Relaxed crystal structures

Re2RuC (P-6m2), relaxed in r2SCAN:
{"group": "P-6m2", "cell": {"a": 2.82, "c": 7.011}, "sites": [["C", "1c", "1/3", "2/3", 0], ["Re", "2i", "2/3", "1/3", 0.1978], ["Ru", "1d", "1/3", "2/3", 0.5]]}

Mg2Ni6C (Fm-3m), relaxed in r2SCAN:
{"group": "Fm-3m", "cell": {"a": 7.336}, "sites": [["Ni", "24e", 0.2564, 0, 0], ["Mg", "8c", 0.25, 0.25, 0.25], ["C", "4a", 0, 0, 0]]}

VRe2C2 (P63/mmc), relaxed in r2SCAN:
{"group": "P6_3/mmc", "cell": {"a": 2.816, "c": 15.41}, "sites": [["V", "2c", "1/3", "2/3", 0.25], ["Re", "4f", "1/3", "2/3", 0.0723], ["C", "4f", "1/3", "2/3", 0.6594]]}
